Relaxed structures from a DFT study of these cases:
- a 2-atom Co cluster on bare WC(0001), ending in W
- a single Co adatom on bare WC(0001), ending in W
- a 3-atom Co cluster on bare WC(0001), ending in W
- a 4-atom Co cluster on bare WC(0001), ending in W
- a 5-atom Co cluster on bare WC(0001), ending in W
- a 6-atom Co cluster on bare WC(0001), ending in W

They can include metastable forms and reference structures, such as a clean host or a free molecule. Learned potentials proposed many of the starting structures, and made any amorphous part.

A slab (C36CoW48, net moment 1.8 μB), relaxed in r2SCAN+rVV10 with the first 36 atoms held:
85
Lattice="10.0706 0 0 -5.0353 8.7213 0 0 0 27" pbc="T T F"
W 0 0 2
W 5.035 0 2
W 2.518 1.454 2
W 7.553 1.454 2
W 0 2.907 2
W 5.035 2.907 2
W -2.518 4.361 2
W 2.518 4.361 2
W 0 5.814 2
W 5.035 5.814 2
W -2.518 7.268 2
W 2.518 7.268 2
C 1.678 0 3.416
C 6.714 0 3.416
C -0.839 1.454 3.416
C 4.196 1.454 3.416
C 1.678 2.907 3.416
C 6.714 2.907 3.416
C -0.839 4.361 3.416
C 4.196 4.361 3.416
C -3.357 5.814 3.416
C 1.678 5.814 3.416
C -0.839 7.268 3.416
C 4.196 7.268 3.416
W 0 0 4.833
W 5.035 0 4.833
W 2.518 1.454 4.833
W 7.553 1.454 4.833
W 0 2.907 4.833
W 5.035 2.907 4.833
W -2.518 4.361 4.833
W 2.518 4.361 4.833
W 0 5.814 4.833
W 5.035 5.814 4.833
W -2.518 7.268 4.833
W 2.518 7.268 4.833
C 1.677 0.001 6.253
C -0.838 1.453 6.253
C 4.196 1.454 6.252
C 1.679 2.908 6.251
C 6.714 2.906 6.251
C -0.839 4.361 6.252
C 4.197 4.362 6.253
C 1.679 5.816 6.253
C 6.712 5.814 6.253
C -0.84 7.268 6.251
C 4.196 7.268 6.259
C 1.679 8.72 6.253
W 0 0 7.674
W 5.034 0 7.665
W 2.518 1.455 7.665
W 7.553 1.453 7.668
W 0 2.909 7.665
W 5.036 2.906 7.666
W -2.517 4.359 7.666
W 2.518 4.361 7.668
W -0.002 5.814 7.666
W 5.035 5.814 7.674
W -2.518 7.268 7.668
W 2.517 7.268 7.674
C 1.69 0.002 9.097
C 6.705 0.009 9.097
C -0.843 1.465 9.097
C 4.196 1.453 9.098
C 1.683 2.915 9.104
C 6.718 2.898 9.104
C 4.192 4.349 9.097
C -0.84 4.36 9.098
C -3.345 5.811 9.097
C 1.67 5.805 9.097
C -0.849 7.268 9.104
C 4.196 7.267 9.131
W 0.022 0.038 10.481
W 2.521 1.462 10.452
W 7.555 1.45 10.463
W 0.006 2.914 10.452
W 5.041 2.9 10.452
W 2.52 4.364 10.463
W 7.556 4.352 10.452
W -0.009 5.816 10.452
W 5.057 5.777 10.481
W -2.522 7.268 10.464
W 2.474 7.268 10.481
W -0.009 8.72 10.452
Co 4.197 7.267 12.264

A slab (C36CoW48, net moment 1.6 μB), relaxed in RPBE with the first 36 atoms held:
85
Lattice="10.0706 0 0 -5.0353 8.7213 0 0 0 27" pbc="T T F"
W 0 0 2
W 5.035 0 2
W 2.518 1.454 2
W 7.553 1.454 2
W 0 2.907 2
W 5.035 2.907 2
W -2.518 4.361 2
W 2.518 4.361 2
W 0 5.814 2
W 5.035 5.814 2
W -2.518 7.268 2
W 2.518 7.268 2
C 1.678 0 3.416
C 6.714 0 3.416
C -0.839 1.454 3.416
C 4.196 1.454 3.416
C 1.678 2.907 3.416
C 6.714 2.907 3.416
C -0.839 4.361 3.416
C 4.196 4.361 3.416
C -3.357 5.814 3.416
C 1.678 5.814 3.416
C -0.839 7.268 3.416
C 4.196 7.268 3.416
W 0 0 4.833
W 5.035 0 4.833
W 2.518 1.454 4.833
W 7.553 1.454 4.833
W 0 2.907 4.833
W 5.035 2.907 4.833
W -2.518 4.361 4.833
W 2.518 4.361 4.833
W 0 5.814 4.833
W 5.035 5.814 4.833
W -2.518 7.268 4.833
W 2.518 7.268 4.833
C 1.678 0 6.272
C 6.714 0 6.272
C -0.839 1.453 6.272
C 4.196 1.454 6.272
C 1.679 2.908 6.271
C 6.714 2.906 6.271
C -0.839 4.361 6.271
C 4.197 4.361 6.272
C -3.358 5.814 6.272
C 1.679 5.815 6.272
C -0.84 7.268 6.271
C 4.196 7.268 6.277
W 0 0.001 7.708
W 5.035 0 7.701
W 2.518 1.454 7.701
W 7.553 1.453 7.704
W 0 2.908 7.701
W 5.035 2.906 7.701
W -2.517 4.361 7.701
W 2.518 4.361 7.704
W -0.001 5.814 7.701
W 5.035 5.814 7.708
W -2.518 7.268 7.704
W 2.517 7.268 7.708
C 1.685 0.002 9.151
C 6.708 0.005 9.151
C -0.841 1.461 9.151
C 4.196 1.454 9.151
C 1.683 2.914 9.156
C 6.718 2.9 9.156
C -0.839 4.361 9.151
C 4.194 4.354 9.151
C -3.35 5.812 9.151
C 1.673 5.809 9.151
C -0.848 7.268 9.156
C 4.196 7.268 9.178
W 2.52 1.46 10.518
W 7.553 1.454 10.53
W 0.004 2.912 10.518
W 5.04 2.902 10.518
W 2.517 4.36 10.53
W 7.555 4.355 10.518
W -0.006 5.816 10.518
W -2.517 7.268 10.53
W -0.007 8.72 10.518
W 0.016 0.028 10.555
W 5.051 5.787 10.555
W 2.486 7.268 10.555
Co 4.197 7.268 12.346

A slab (C36Co2W48, net moment 3.9 μB), relaxed in r2SCAN+rVV10 with the first 36 atoms held:
86
Lattice="10.0706 0 0 -5.0353 8.7213 0 0 0 27" pbc="T T F"
W 0 0 2
W 5.035 0 2
W 2.518 1.454 2
W 7.553 1.454 2
W 0 2.907 2
W 5.035 2.907 2
W -2.518 4.361 2
W 2.518 4.361 2
W 0 5.814 2
W 5.035 5.814 2
W -2.518 7.268 2
W 2.518 7.268 2
C 1.678 0 3.416
C 6.714 0 3.416
C -0.839 1.454 3.416
C 4.196 1.454 3.416
C 1.678 2.907 3.416
C 6.714 2.907 3.416
C -0.839 4.361 3.416
C 4.196 4.361 3.416
C -3.357 5.814 3.416
C 1.678 5.814 3.416
C -0.839 7.268 3.416
C 4.196 7.268 3.416
W 0 0 4.833
W 5.035 0 4.833
W 2.518 1.454 4.833
W 7.553 1.454 4.833
W 0 2.907 4.833
W 5.035 2.907 4.833
W -2.518 4.361 4.833
W 2.518 4.361 4.833
W 0 5.814 4.833
W 5.035 5.814 4.833
W -2.518 7.268 4.833
W 2.518 7.268 4.833
C 1.676 0 6.254
C 6.714 0 6.26
C -0.839 1.454 6.26
C 4.194 1.452 6.254
C 1.677 2.908 6.255
C 6.714 2.906 6.255
C -0.837 4.362 6.254
C 4.196 4.36 6.252
C -3.356 5.814 6.252
C 1.68 5.816 6.254
C -0.839 7.269 6.255
C 4.196 7.268 6.256
W -0.001 0 7.674
W 5.034 -0.001 7.672
W 2.516 1.454 7.667
W 7.553 1.454 7.676
W 0.001 2.908 7.672
W 5.033 2.908 7.665
W -2.517 4.363 7.665
W 2.518 4.361 7.663
W 0.001 5.815 7.667
W 5.037 5.812 7.662
W -2.518 7.267 7.663
W 2.518 7.268 7.674
C -0.831 1.458 9.122
C 4.181 1.461 9.101
C 1.687 2.91 9.095
C 6.703 2.926 9.087
C -0.838 4.377 9.101
C 4.2 4.354 9.099
C -3.353 5.807 9.099
C 1.681 5.813 9.099
C -0.846 7.261 9.095
C 4.202 7.258 9.094
C -3.357 8.719 9.099
C 1.671 8.716 9.122
W 2.525 4.361 10.447
W 5.043 5.8 10.444
W -2.522 7.261 10.446
W 2.504 1.452 10.459
W 7.523 1.505 10.488
W 0.023 2.941 10.476
W 5.026 2.902 10.457
W -2.508 4.366 10.457
W 0.009 5.825 10.459
W 2.538 7.23 10.489
W -5.012 8.685 10.49
W -0.041 8.718 10.476
Co 6.755 0.036 12.297
Co 9.18 1.435 12.298

A slab (C36Co2W48, net moment 2.8 μB), relaxed in RPBE with the first 36 atoms held:
86
Lattice="10.0706 0 0 -5.0353 8.7213 0 0 0 27" pbc="T T F"
W 0 0 2
W 5.035 0 2
W 2.518 1.454 2
W 7.553 1.454 2
W 0 2.907 2
W 5.035 2.907 2
W -2.518 4.361 2
W 2.518 4.361 2
W 0 5.814 2
W 5.035 5.814 2
W -2.518 7.268 2
W 2.518 7.268 2
C 1.678 0 3.416
C 6.714 0 3.416
C -0.839 1.454 3.416
C 4.196 1.454 3.416
C 1.678 2.907 3.416
C 6.714 2.907 3.416
C -0.839 4.361 3.416
C 4.196 4.361 3.416
C -3.357 5.814 3.416
C 1.678 5.814 3.416
C -0.839 7.268 3.416
C 4.196 7.268 3.416
W 0 0 4.833
W 5.035 0 4.833
W 2.518 1.454 4.833
W 7.553 1.454 4.833
W 0 2.907 4.833
W 5.035 2.907 4.833
W -2.518 4.361 4.833
W 2.518 4.361 4.833
W 0 5.814 4.833
W 5.035 5.814 4.833
W -2.518 7.268 4.833
W 2.518 7.268 4.833
C 1.678 0 6.27
C 6.714 0 6.274
C -0.839 1.453 6.275
C 4.196 1.453 6.27
C 1.677 2.907 6.271
C 6.714 2.907 6.27
C -0.838 4.361 6.27
C 4.196 4.36 6.27
C -3.357 5.814 6.269
C 1.679 5.815 6.27
C -0.839 7.269 6.271
C 4.196 7.268 6.271
W 0.001 -0.001 7.708
W 5.035 0 7.706
W 2.518 1.454 7.702
W 7.552 1.454 7.708
W 0 2.907 7.706
W 5.034 2.909 7.701
W -2.518 4.362 7.701
W 2.516 4.36 7.699
W 0 5.814 7.702
W 5.035 5.815 7.698
W -2.516 7.269 7.699
W 2.518 7.267 7.708
C 1.681 0 9.146
C 1.681 2.908 9.147
C 6.706 2.921 9.14
C 4.197 4.358 9.149
C -3.355 5.812 9.149
C 1.677 5.812 9.146
C -0.841 7.266 9.147
C 4.199 7.263 9.145
C -0.836 1.457 9.166
C 4.187 1.459 9.152
C -0.84 4.371 9.152
C 1.674 8.72 9.166
W 2.515 1.451 10.525
W 5.023 2.912 10.52
W -2.516 4.373 10.52
W 2.52 4.357 10.513
W 0.004 5.815 10.525
W 5.039 5.807 10.512
W -2.516 7.264 10.513
W 5.014 0.003 10.551
W 7.534 1.487 10.564
W 0.008 2.927 10.551
W 2.522 7.236 10.564
W -5.01 8.702 10.564
Co 9.206 1.372 12.352
Co 1.762 8.703 12.352

A slab (C36Co3W48, net moment 4.1 μB), relaxed in r2SCAN+rVV10 with the first 36 atoms held:
87
Lattice="10.0706 0 0 -5.0353 8.7213 0 0 0 27" pbc="T T F"
W 0 0 2
W 5.035 0 2
W 2.518 1.454 2
W 7.553 1.454 2
W 0 2.907 2
W 5.035 2.907 2
W -2.518 4.361 2
W 2.518 4.361 2
W 0 5.814 2
W 5.035 5.814 2
W -2.518 7.268 2
W 2.518 7.268 2
C 1.678 0 3.416
C 6.714 0 3.416
C -0.839 1.454 3.416
C 4.196 1.454 3.416
C 1.678 2.907 3.416
C 6.714 2.907 3.416
C -0.839 4.361 3.416
C 4.196 4.361 3.416
C -3.357 5.814 3.416
C 1.678 5.814 3.416
C -0.839 7.268 3.416
C 4.196 7.268 3.416
W 0 0 4.833
W 5.035 0 4.833
W 2.518 1.454 4.833
W 7.553 1.454 4.833
W 0 2.907 4.833
W 5.035 2.907 4.833
W -2.518 4.361 4.833
W 2.518 4.361 4.833
W 0 5.814 4.833
W 5.035 5.814 4.833
W -2.518 7.268 4.833
W 2.518 7.268 4.833
C 1.679 0 6.251
C 6.712 0 6.25
C -0.839 1.455 6.25
C 4.196 1.452 6.25
C 1.677 2.908 6.25
C 6.714 2.908 6.251
C -0.84 4.361 6.255
C 4.197 4.362 6.25
C -3.357 5.814 6.255
C 1.678 5.814 6.251
C -0.84 7.267 6.255
C 4.197 7.267 6.25
W -0.002 0.004 7.664
W 2.515 1.457 7.664
W 7.55 1.45 7.664
W -0.001 2.909 7.669
W 5.034 2.903 7.664
W 2.522 4.361 7.664
W 7.552 4.36 7.675
W 0.001 5.814 7.675
W 5.037 5.814 7.669
W -2.519 7.269 7.675
W 2.522 7.267 7.664
W -0.001 8.72 7.669
C 1.67 0.015 9.082
C 9.226 1.45 9.095
C 4.191 1.457 9.095
C 1.684 2.91 9.095
C 6.705 2.892 9.082
C -0.836 4.355 9.11
C 4.195 4.354 9.095
C 1.695 5.814 9.082
C 6.707 5.814 9.11
C -0.836 7.273 9.11
C 4.195 7.274 9.095
C 1.684 8.718 9.095
W 5.044 0.016 10.467
W 10.062 0.007 10.451
W 7.552 1.443 10.451
W 2.516 1.464 10.451
W 0.009 2.891 10.467
W 5.027 2.901 10.451
W 7.521 4.306 10.505
W 2.528 4.357 10.451
W 0.064 5.815 10.505
W 5.017 5.814 10.467
W -2.549 7.323 10.505
W 2.527 7.272 10.451
Co -0.944 4.542 12.327
Co -3.148 5.814 12.327
Co -0.944 7.087 12.327

A slab (C36Co3W48, net moment 3.7 μB), relaxed in RPBE with the first 36 atoms held:
87
Lattice="10.0706 0 0 -5.0353 8.7213 0 0 0 27" pbc="T T F"
W 0 0 2
W 5.035 0 2
W 2.518 1.454 2
W 7.553 1.454 2
W 0 2.907 2
W 5.035 2.907 2
W -2.518 4.361 2
W 2.518 4.361 2
W 0 5.814 2
W 5.035 5.814 2
W -2.518 7.268 2
W 2.518 7.268 2
C 1.678 0 3.416
C 6.714 0 3.416
C -0.839 1.454 3.416
C 4.196 1.454 3.416
C 1.678 2.907 3.416
C 6.714 2.907 3.416
C -0.839 4.361 3.416
C 4.196 4.361 3.416
C -3.357 5.814 3.416
C 1.678 5.814 3.416
C -0.839 7.268 3.416
C 4.196 7.268 3.416
W 0 0 4.833
W 5.035 0 4.833
W 2.518 1.454 4.833
W 7.553 1.454 4.833
W 0 2.907 4.833
W 5.035 2.907 4.833
W -2.518 4.361 4.833
W 2.518 4.361 4.833
W 0 5.814 4.833
W 5.035 5.814 4.833
W -2.518 7.268 4.833
W 2.518 7.268 4.833
C 1.678 0 6.269
C 6.713 0 6.269
C -0.839 1.455 6.269
C 4.197 1.453 6.269
C 1.677 2.907 6.269
C 6.713 2.907 6.269
C -0.839 4.361 6.272
C 4.197 4.362 6.269
C -3.357 5.814 6.272
C 1.679 5.814 6.269
C -0.839 7.268 6.272
C 4.197 7.267 6.269
W -0.001 0.004 7.7
W 5.035 0 7.705
W 2.515 1.456 7.7
W 7.55 1.451 7.7
W 0 2.908 7.705
W 5.035 2.904 7.7
W 2.521 4.362 7.7
W 7.552 4.359 7.709
W 0.002 5.814 7.709
W 5.036 5.814 7.705
W -2.519 7.27 7.709
W 2.521 7.267 7.7
C 1.671 0.013 9.137
C 4.192 1.457 9.149
C 9.227 1.451 9.149
C 1.683 2.91 9.149
C 6.707 2.895 9.137
C 4.196 4.356 9.149
C 1.693 5.814 9.137
C 4.196 7.273 9.149
C 1.683 8.719 9.149
C -0.836 4.356 9.156
C 6.708 5.814 9.156
C -0.836 7.273 9.156
W 5.041 0.01 10.538
W 10.063 0.009 10.52
W 7.549 1.443 10.519
W 2.514 1.465 10.52
W 0.006 2.897 10.538
W 5.027 2.899 10.519
W 2.529 4.358 10.52
W 5.024 5.814 10.538
W 2.529 7.27 10.519
W 7.529 4.319 10.571
W 0.048 5.814 10.571
W -2.542 7.31 10.571
Co -0.948 4.548 12.424
Co -3.14 5.814 12.424
Co -0.948 7.08 12.424

A slab (C36Co4W48, net moment 7 μB), relaxed in r2SCAN+rVV10 with the first 36 atoms held:
88
Lattice="10.0706 0 0 -5.0353 8.7213 0 0 0 27" pbc="T T F"
W 0 0 2
W 5.035 0 2
W 2.518 1.454 2
W 7.553 1.454 2
W 0 2.907 2
W 5.035 2.907 2
W -2.518 4.361 2
W 2.518 4.361 2
W 0 5.814 2
W 5.035 5.814 2
W -2.518 7.268 2
W 2.518 7.268 2
C 1.678 0 3.416
C 6.714 0 3.416
C -0.839 1.454 3.416
C 4.196 1.454 3.416
C 1.678 2.907 3.416
C 6.714 2.907 3.416
C -0.839 4.361 3.416
C 4.196 4.361 3.416
C -3.357 5.814 3.416
C 1.678 5.814 3.416
C -0.839 7.268 3.416
C 4.196 7.268 3.416
W 0 0 4.833
W 5.035 0 4.833
W 2.518 1.454 4.833
W 7.553 1.454 4.833
W 0 2.907 4.833
W 5.035 2.907 4.833
W -2.518 4.361 4.833
W 2.518 4.361 4.833
W 0 5.814 4.833
W 5.035 5.814 4.833
W -2.518 7.268 4.833
W 2.518 7.268 4.833
C 1.677 0.001 6.251
C 6.714 0 6.253
C 4.196 1.454 6.25
C 9.231 1.452 6.254
C 1.679 2.907 6.252
C 6.715 2.906 6.251
C -0.839 4.361 6.252
C 4.196 4.361 6.251
C -3.357 5.814 6.25
C 1.679 5.815 6.254
C -0.84 7.268 6.251
C 4.196 7.268 6.253
W 5.033 0.002 7.665
W 7.553 1.45 7.672
W 2.519 1.454 7.667
W -0.001 2.906 7.669
W 5.04 2.907 7.663
W -2.518 4.362 7.667
W 2.521 4.36 7.669
W -0.002 5.817 7.669
W 5.037 5.813 7.665
W -2.52 7.272 7.663
W 2.516 7.266 7.673
W 5.032 8.719 7.672
C 1.677 -0.001 9.094
C 9.225 1.443 9.106
C 4.198 1.455 9.1
C 1.695 2.904 9.089
C 6.714 2.906 9.094
C -0.85 4.374 9.089
C 4.212 4.36 9.085
C -3.357 5.817 9.1
C 1.683 5.823 9.111
C -0.848 7.282 9.084
C 4.197 7.26 9.098
C 1.671 8.718 9.098
W 5.049 2.899 10.447
W -2.531 7.276 10.447
W 5.029 0.005 10.453
W 2.532 1.447 10.468
W 7.518 1.441 10.483
W -0.003 2.903 10.491
W 2.572 4.357 10.485
W 7.54 4.37 10.468
W 5.042 5.811 10.453
W -0.03 5.859 10.485
W 2.524 7.278 10.48
W 5.041 8.685 10.483
Co -0.745 1.613 12.345
Co 1.525 5.549 12.348
Co 1.503 3.013 12.409
Co -0.66 4.262 12.409

A slab (C36Co4W48, net moment 6.9 μB), relaxed in r2SCAN+rVV10 with the first 36 atoms held:
88
Lattice="10.0706 0 0 -5.0353 8.7213 0 0 0 27" pbc="T T F"
W 0 0 2
W 5.035 0 2
W 2.518 1.454 2
W 7.553 1.454 2
W 0 2.907 2
W 5.035 2.907 2
W -2.518 4.361 2
W 2.518 4.361 2
W 0 5.814 2
W 5.035 5.814 2
W -2.518 7.268 2
W 2.518 7.268 2
C 1.678 0 3.416
C 6.714 0 3.416
C -0.839 1.454 3.416
C 4.196 1.454 3.416
C 1.678 2.907 3.416
C 6.714 2.907 3.416
C -0.839 4.361 3.416
C 4.196 4.361 3.416
C -3.357 5.814 3.416
C 1.678 5.814 3.416
C -0.839 7.268 3.416
C 4.196 7.268 3.416
W 0 0 4.833
W 5.035 0 4.833
W 2.518 1.454 4.833
W 7.553 1.454 4.833
W 0 2.907 4.833
W 5.035 2.907 4.833
W -2.518 4.361 4.833
W 2.518 4.361 4.833
W 0 5.814 4.833
W 5.035 5.814 4.833
W -2.518 7.268 4.833
W 2.518 7.268 4.833
C 6.714 0.001 6.252
C 4.196 1.453 6.251
C 9.23 1.454 6.252
C 1.679 2.908 6.251
C 6.714 2.907 6.254
C -0.839 4.361 6.251
C 4.196 4.361 6.255
C -3.358 5.815 6.255
C 1.68 5.815 6.252
C -0.84 7.268 6.251
C 4.196 7.267 6.253
C -3.358 8.72 6.252
W 10.068 0.002 7.668
W 2.515 1.45 7.665
W 7.553 1.454 7.672
W 0.003 2.907 7.666
W 5.035 2.906 7.671
W -2.516 4.36 7.671
W 2.518 4.361 7.669
W 0.004 5.814 7.665
W 5.035 5.816 7.674
W -2.518 7.268 7.669
W 2.517 7.271 7.668
W -0.002 8.719 7.666
C 1.671 0.004 9.099
C 4.185 1.436 9.083
C -0.835 1.456 9.103
C 1.677 2.9 9.098
C 6.717 2.901 9.107
C -0.818 4.362 9.083
C 4.188 4.361 9.106
C -3.353 5.821 9.105
C 1.678 5.823 9.099
C -0.832 7.266 9.098
C 4.19 7.278 9.096
C 1.675 8.719 9.102
W -0.001 0.01 10.457
W 2.506 1.448 10.455
W 7.555 1.45 10.479
W 0.008 2.902 10.456
W 4.996 2.858 10.481
W -2.456 4.37 10.481
W 2.504 4.36 10.467
W 0.01 5.821 10.455
W 5.015 5.85 10.498
W -2.51 7.279 10.467
W 2.509 7.273 10.457
W 0 8.712 10.456
Co 6.568 3.161 12.401
Co 4.405 4.29 12.381
Co 6.672 5.598 12.381
Co 5.829 4.439 14.227

A slab (C36Co4W48, net moment 6.9 μB), relaxed in r2SCAN+rVV10 with the first 36 atoms held:
88
Lattice="10.0706 0 0 -5.0353 8.7213 0 0 0 27" pbc="T T F"
W 0 0 2
W 5.035 0 2
W 2.518 1.454 2
W 7.553 1.454 2
W 0 2.907 2
W 5.035 2.907 2
W -2.518 4.361 2
W 2.518 4.361 2
W 0 5.814 2
W 5.035 5.814 2
W -2.518 7.268 2
W 2.518 7.268 2
C 1.678 0 3.416
C 6.714 0 3.416
C -0.839 1.454 3.416
C 4.196 1.454 3.416
C 1.678 2.907 3.416
C 6.714 2.907 3.416
C -0.839 4.361 3.416
C 4.196 4.361 3.416
C -3.357 5.814 3.416
C 1.678 5.814 3.416
C -0.839 7.268 3.416
C 4.196 7.268 3.416
W 0 0 4.833
W 5.035 0 4.833
W 2.518 1.454 4.833
W 7.553 1.454 4.833
W 0 2.907 4.833
W 5.035 2.907 4.833
W -2.518 4.361 4.833
W 2.518 4.361 4.833
W 0 5.814 4.833
W 5.035 5.814 4.833
W -2.518 7.268 4.833
W 2.518 7.268 4.833
C 1.678 -0.001 6.251
C 6.714 0.001 6.25
C -0.84 1.454 6.251
C 4.196 1.454 6.251
C 1.679 2.908 6.251
C 6.713 2.908 6.255
C -0.84 4.361 6.251
C 4.197 4.361 6.255
C -3.357 5.814 6.255
C 1.679 5.814 6.251
C -0.84 7.267 6.251
C 4.196 7.268 6.251
W 10.068 0.003 7.665
W 2.516 1.45 7.665
W 7.552 1.455 7.668
W 0.004 2.908 7.665
W 5.035 2.906 7.675
W -2.516 4.361 7.675
W 2.519 4.361 7.668
W 0.004 5.813 7.665
W 5.035 5.815 7.675
W -2.518 7.266 7.668
W 2.516 7.271 7.665
W -0.003 8.718 7.665
C 1.672 0.006 9.095
C 4.188 1.44 9.088
C -0.831 1.456 9.095
C 1.676 2.899 9.095
C 6.716 2.903 9.108
C -0.824 4.36 9.088
C 4.191 4.36 9.108
C -3.355 5.818 9.108
C 1.676 5.822 9.095
C -0.831 7.265 9.095
C 4.188 7.281 9.088
C 1.672 8.715 9.095
W 0.004 0.012 10.454
W 7.56 1.441 10.462
W 2.505 1.451 10.454
W 0.009 2.898 10.454
W 5.005 2.856 10.5
W -2.458 4.361 10.5
W 2.503 4.361 10.462
W 0.008 5.824 10.454
W 5.006 5.866 10.5
W -2.511 7.28 10.462
W 2.505 7.271 10.454
W 0.004 8.71 10.454
Co 6.635 3.043 12.364
Co 4.352 4.361 12.363
Co 6.636 5.68 12.363
Co 5.875 4.362 14.04

A slab (C36Co4W48, net moment 5.3 μB), relaxed in RPBE with the first 36 atoms held:
88
Lattice="10.0706 0 0 -5.0353 8.7213 0 0 0 27" pbc="T T F"
W 0 0 2
W 5.035 0 2
W 2.518 1.454 2
W 7.553 1.454 2
W 0 2.907 2
W 5.035 2.907 2
W -2.518 4.361 2
W 2.518 4.361 2
W 0 5.814 2
W 5.035 5.814 2
W -2.518 7.268 2
W 2.518 7.268 2
C 1.678 0 3.416
C 6.714 0 3.416
C -0.839 1.454 3.416
C 4.196 1.454 3.416
C 1.678 2.907 3.416
C 6.714 2.907 3.416
C -0.839 4.361 3.416
C 4.196 4.361 3.416
C -3.357 5.814 3.416
C 1.678 5.814 3.416
C -0.839 7.268 3.416
C 4.196 7.268 3.416
W 0 0 4.833
W 5.035 0 4.833
W 2.518 1.454 4.833
W 7.553 1.454 4.833
W 0 2.907 4.833
W 5.035 2.907 4.833
W -2.518 4.361 4.833
W 2.518 4.361 4.833
W 0 5.814 4.833
W 5.035 5.814 4.833
W -2.518 7.268 4.833
W 2.518 7.268 4.833
C 1.678 0 6.269
C 6.715 -0.001 6.27
C 4.196 1.454 6.268
C 9.23 1.451 6.271
C 1.681 2.907 6.269
C 6.713 2.907 6.269
C -0.841 4.362 6.269
C 4.197 4.361 6.269
C -3.357 5.814 6.268
C 1.68 5.816 6.272
C -0.84 7.268 6.269
C 4.195 7.268 6.271
W 5.034 0.002 7.7
W 7.551 1.449 7.705
W 2.519 1.453 7.703
W 0 2.907 7.701
W 5.04 2.908 7.699
W -2.518 4.362 7.703
W 2.521 4.361 7.707
W -0.001 5.818 7.707
W 5.038 5.814 7.7
W -2.519 7.272 7.699
W 2.517 7.266 7.71
W 5.032 8.717 7.706
C 1.677 0 9.148
C 9.224 1.441 9.148
C 4.197 1.456 9.147
C 1.694 2.905 9.138
C 6.714 2.906 9.149
C -0.849 4.373 9.138
C 4.209 4.361 9.136
C -3.355 5.816 9.147
C -0.846 7.279 9.136
C 1.683 5.823 9.165
C 4.196 7.263 9.151
C 1.674 8.719 9.151
W 5.029 0.006 10.515
W 2.535 1.438 10.54
W -0.004 2.901 10.53
W 5.045 2.903 10.514
W 7.53 4.368 10.54
W 5.043 5.812 10.515
W -2.526 7.274 10.514
W 7.535 1.445 10.555
W 2.558 4.356 10.566
W -0.024 5.847 10.566
W 2.522 7.276 10.553
W 5.037 8.701 10.555
Co -0.76 1.591 12.409
Co 1.501 3.044 12.457
Co -0.633 4.276 12.457
Co 1.509 5.522 12.457

A slab (C36Co4W48, net moment 5.9 μB), relaxed in RPBE with the first 36 atoms held:
88
Lattice="10.0706 0 0 -5.0353 8.7213 0 0 0 27" pbc="T T F"
W 0 0 2
W 5.035 0 2
W 2.518 1.454 2
W 7.553 1.454 2
W 0 2.907 2
W 5.035 2.907 2
W -2.518 4.361 2
W 2.518 4.361 2
W 0 5.814 2
W 5.035 5.814 2
W -2.518 7.268 2
W 2.518 7.268 2
C 1.678 0 3.416
C 6.714 0 3.416
C -0.839 1.454 3.416
C 4.196 1.454 3.416
C 1.678 2.907 3.416
C 6.714 2.907 3.416
C -0.839 4.361 3.416
C 4.196 4.361 3.416
C -3.357 5.814 3.416
C 1.678 5.814 3.416
C -0.839 7.268 3.416
C 4.196 7.268 3.416
W 0 0 4.833
W 5.035 0 4.833
W 2.518 1.454 4.833
W 7.553 1.454 4.833
W 0 2.907 4.833
W 5.035 2.907 4.833
W -2.518 4.361 4.833
W 2.518 4.361 4.833
W 0 5.814 4.833
W 5.035 5.814 4.833
W -2.518 7.268 4.833
W 2.518 7.268 4.833
C 1.678 -0.001 6.269
C 6.714 0.001 6.269
C -0.84 1.454 6.269
C 4.196 1.454 6.27
C 1.679 2.908 6.269
C 6.714 2.907 6.272
C -0.84 4.361 6.269
C 4.196 4.361 6.272
C -3.357 5.814 6.272
C 1.679 5.814 6.269
C -0.84 7.268 6.269
C 4.196 7.268 6.269
W 10.068 0.002 7.7
W 2.517 1.45 7.7
W 7.552 1.455 7.704
W 0.004 2.908 7.7
W 5.035 2.906 7.709
W -2.517 4.361 7.71
W 2.518 4.361 7.703
W 0.003 5.813 7.7
W 5.035 5.815 7.71
W -2.518 7.267 7.703
W 2.517 7.271 7.7
W -0.003 8.719 7.7
C 1.674 0.003 9.147
C 4.189 1.442 9.139
C -0.834 1.456 9.148
C 1.678 2.902 9.148
C -0.826 4.361 9.139
C 1.678 5.819 9.147
C -0.834 7.266 9.148
C 4.19 7.279 9.139
C 1.674 8.718 9.147
C 6.718 2.901 9.158
C 4.188 4.361 9.158
C -3.353 5.822 9.158
W 0.003 0.011 10.519
W 7.559 1.444 10.539
W 2.506 1.45 10.519
W 0.008 2.899 10.52
W 2.506 4.361 10.539
W 0.008 5.823 10.519
W -2.512 7.278 10.539
W 2.507 7.271 10.519
W 0.003 8.71 10.52
W 5.01 2.864 10.566
W -2.467 4.361 10.567
W 5.011 5.857 10.567
Co 6.624 3.062 12.446
Co 4.381 4.359 12.451
Co 6.623 5.656 12.451
Co 5.882 4.351 14.215
